Relaxed structures: Fm-3m SrF2(110) on F-43m SiGe(110)

1 cell of SrF2(110) on 1 of SiGe(110), with [1-10] along [1-10]; the film is strained by −4.2% and −4.2% in the plane and +3.8% along its normal. The learned potential PET-MAD placed the film on the substrate, for up to three pairs of terminations. DFT then relaxed up to 6 Å on each side of the interface, with the rest of the substrate held and the rest of the film rigid, and the same atoms of each slab alone.

The interface (18 F, 12 Ge, 2 H, 12 Si and 9 Sr atoms), relaxed in r2SCAN+rVV10:
53
Lattice="3.9106 0 0 0 5.5305 0 0 0 56" pbc="T T F"
H 0.014 0.519 6.804
H 1.962 3.64 6.774
Si 0.007 1.399 8.011
Ge 1.963 2.748 8.026
Ge 0.007 0.002 9.946
Si 1.961 4.153 9.945
Si 0.003 1.384 11.899
Ge 1.959 2.767 11.901
Ge 0 0 13.855
Si 1.955 4.148 13.855
Si 0 1.383 15.81
Ge 1.955 2.765 15.81
Ge 0 0 17.765
Si 1.955 4.148 17.765
Si 0 1.383 19.721
Ge 1.955 2.765 19.721
Ge 0 0 21.676
Si 1.955 4.148 21.676
Si 0 1.383 23.631
Ge 1.955 2.765 23.631
Ge 3.909 0.01 25.598
Si 1.954 4.154 25.586
Ge 1.953 2.755 27.54
Si 3.909 1.373 27.573
Si 1.954 4.355 29.308
Ge 3.909 0.151 29.645
F 1.954 3.428 30.841
Sr 3.909 2.311 31.935
F 1.954 1.234 32.553
F 3.909 3.771 34.014
Sr 1.954 5.242 34.332
F 3.909 1.066 34.427
F 1.953 1.022 36.446
Sr 3.909 2.447 36.386
F 1.953 3.873 36.375
F 3.908 1.111 38.516
F 3.908 3.789 38.517
Sr 1.953 5.215 38.516
F 1.953 1.024 40.635
Sr 3.908 2.45 40.635
F 1.953 3.876 40.634
F 3.908 1.111 42.753
F 3.908 3.789 42.753
Sr 1.953 5.215 42.753
F 1.953 1.017 44.88
Sr 3.908 2.45 44.852
F 1.953 3.88 44.879
F 3.909 1.114 46.969
F 3.909 3.785 46.969
Sr 1.952 5.215 47.043
Sr 3.909 2.448 48.977
F 1.955 1.076 49.112
F 1.955 3.818 49.105

The strained slab of Fm-3m SrF2(110) alone (18 F and 9 Sr atoms), relaxed in r2SCAN+rVV10:
27
Lattice="3.9106 0 0 0 5.5305 0 0 0 30.24" pbc="T T F"
F 1.954 1.055 6.643
F 1.955 3.797 6.646
Sr 3.91 2.426 6.775
Sr 1.952 5.192 8.709
F 3.908 1.092 8.784
F 3.909 3.764 8.785
F 1.952 0.993 10.876
Sr 3.908 2.426 10.902
F 1.952 3.857 10.876
F 3.908 1.086 13.001
F 3.908 3.764 13.002
Sr 1.953 5.191 13.001
F 1.953 0.999 15.12
Sr 3.908 2.425 15.12
F 1.953 3.851 15.119
F 3.908 1.086 17.238
F 3.908 3.764 17.238
Sr 1.953 5.191 17.238
Sr 3.908 2.425 19.338
F 1.953 0.992 19.365
F 1.953 3.856 19.364
F 3.909 1.089 21.454
F 3.909 3.76 21.454
Sr 1.952 5.19 21.528
Sr 3.91 2.423 23.462
F 1.955 1.051 23.597
F 1.955 3.793 23.59
